Relaxed surfaces of GdFePd6 (Fm-3m)

Miller indices refer to the conventional cell with roughly a = 8.0 Å. A slab's termination, or an adsorbate's site, needn't be the most stable one. Unless it was free, the lattice is the bulk crystal's, which may come from another functional.

A (111) slab (3 Fe, 3 Gd and 18 Pd atoms, net moment 8.6 μB), relaxed in r2SCAN with the first 8 atoms held:
24
Lattice="5.6453 0 0 -2.8227 4.889 0 0 0 26.9035" pbc="T T F"
Pd 1.411 0.815 12.299
Pd 4.234 0.815 12.299
Gd 0 3.259 12.299
Pd 2.823 3.259 12.299
Fe 0 0 14.604
Pd 2.823 0 14.604
Pd -1.411 2.444 14.604
Pd 1.411 2.444 14.604
Gd 0 0 7.483
Pd 2.823 0.037 7.811
Pd 1.444 2.426 7.811
Pd 4.202 2.426 7.811
Pd 0 1.6 9.987
Fe 2.823 1.63 10.017
Pd -1.437 4.089 9.987
Pd 1.437 4.089 9.987
Pd 0 1.619 16.88
Pd -1.42 4.079 16.88
Pd 1.42 4.079 16.88
Gd 2.823 1.63 16.987
Fe 0 3.259 18.908
Pd 1.386 0.8 19.229
Pd 4.259 0.8 19.229
Pd 2.823 3.288 19.229

A (110) slab (4 Fe, 4 Gd and 24 Pd atoms, net moment 11.1 μB), relaxed in r2SCAN:
32
Lattice="5.6453 0 0 0 7.9837 0 0 0 26.6706" pbc="T T F"
Pd 1.434 1.82 7.901
Pd 4.212 1.82 7.901
Gd 2.823 4.073 8.883
Pd 0 7.881 9.123
Pd 0 3.98 9.234
Fe 2.823 0.141 9.416
Pd 1.439 5.988 10.444
Pd 4.206 5.988 10.444
Pd 1.425 2.06 10.565
Pd 4.221 2.06 10.565
Pd 2.823 4.037 11.869
Fe 0 4.056 11.933
Gd 0 7.983 11.907
Pd 2.823 7.983 11.984
Pd 1.413 2 13.344
Pd 4.232 2 13.344
Pd 1.409 5.992 13.327
Pd 4.236 5.992 13.327
Fe 2.823 0.064 14.738
Pd 0 3.991 14.686
Pd 0 0.045 14.802
Gd 2.823 3.991 14.764
Pd 1.398 6.052 16.106
Pd 4.247 6.052 16.106
Pd 1.383 1.996 16.227
Pd 4.262 1.996 16.227
Fe 0 4.133 17.254
Pd 2.823 7.972 17.436
Pd 2.823 3.889 17.547
Gd 0 0.081 17.788
Pd 1.389 5.812 18.77
Pd 4.256 5.812 18.77

A (100) slab (3 Fe, 3 Gd and 18 Pd atoms, net moment 8.3 μB), relaxed in r2SCAN with the first 8 atoms held:
24
Lattice="5.6453 0 0 0 5.6453 0 0 0 25.3596" pbc="T T F"
Pd 1.411 1.411 11.682
Pd 4.234 1.411 11.682
Pd 1.411 4.234 11.682
Pd 4.234 4.234 11.682
Fe 0 0 13.678
Pd 2.823 0 13.678
Pd 0 2.823 13.678
Gd 2.823 2.823 13.678
Pd 1.468 1.468 7.759
Pd 4.177 1.468 7.759
Pd 1.468 4.177 7.759
Pd 4.177 4.177 7.759
Gd 0 0 9.626
Pd 2.823 0 9.7
Pd 0 2.823 9.7
Fe 2.823 2.823 9.653
Pd 1.377 1.377 15.699
Pd 4.268 1.377 15.699
Pd 1.377 4.268 15.699
Pd 4.268 4.268 15.699
Fe 2.823 2.823 17.323
Pd 2.823 0 17.595
Pd 0 2.823 17.595
Gd 0 0 17.878

A (331) slab (6 Fe, 6 Gd and 36 Pd atoms, net moment 17.1 μB), relaxed in r2SCAN with the first 16 atoms held:
48
Lattice="5.6453 0 0 2.8227 12.3037 0 0 0 25.4537" pbc="T T F"
Fe 2.823 0.648 11.353
Pd 5.645 0.648 11.353
Pd 4.234 6.799 11.353
Pd 7.057 6.799 11.353
Pd 1.411 2.914 12.269
Pd 4.234 2.914 12.269
Pd 2.823 9.066 12.269
Gd 5.645 9.066 12.269
Pd 2.823 5.181 13.185
Fe 5.645 5.181 13.185
Pd 4.234 11.332 13.185
Pd 7.057 11.332 13.185
Pd 2.823 1.295 14.101
Gd 5.645 1.295 14.101
Pd 4.234 7.447 14.101
Pd 7.057 7.447 14.101
Pd 2.823 3.873 7.757
Pd 4.203 9.87 7.895
Pd 7.088 9.87 7.895
Fe 5.645 4.007 8.135
Gd 2.823 12.291 8.395
Pd 4.246 6.19 8.573
Pd 7.045 6.19 8.573
Pd 5.645 12.279 8.733
Pd 1.392 2.216 9.476
Pd 4.253 2.216 9.476
Pd 5.645 8.334 9.529
Fe 2.823 8.422 9.65
Gd 2.823 4.55 10.378
Pd 5.645 4.549 10.532
Pd 4.213 10.718 10.45
Pd 7.077 10.718 10.45
Pd 1.402 3.613 14.969
Pd 4.243 3.613 14.969
Fe 2.823 9.685 14.973
Pd 5.645 9.781 15.036
Pd 5.645 5.839 15.918
Pd 4.274 12.014 15.987
Pd 7.017 12.014 15.987
Gd 2.823 5.834 16.136
Fe 2.823 1.999 16.55
Pd 4.235 8.206 16.765
Pd 7.056 8.206 16.765
Pd 5.645 1.809 16.857
Pd 2.823 10.368 17.548
Pd 1.425 3.919 17.652
Pd 4.22 3.919 17.652
Gd 5.645 10.443 17.811
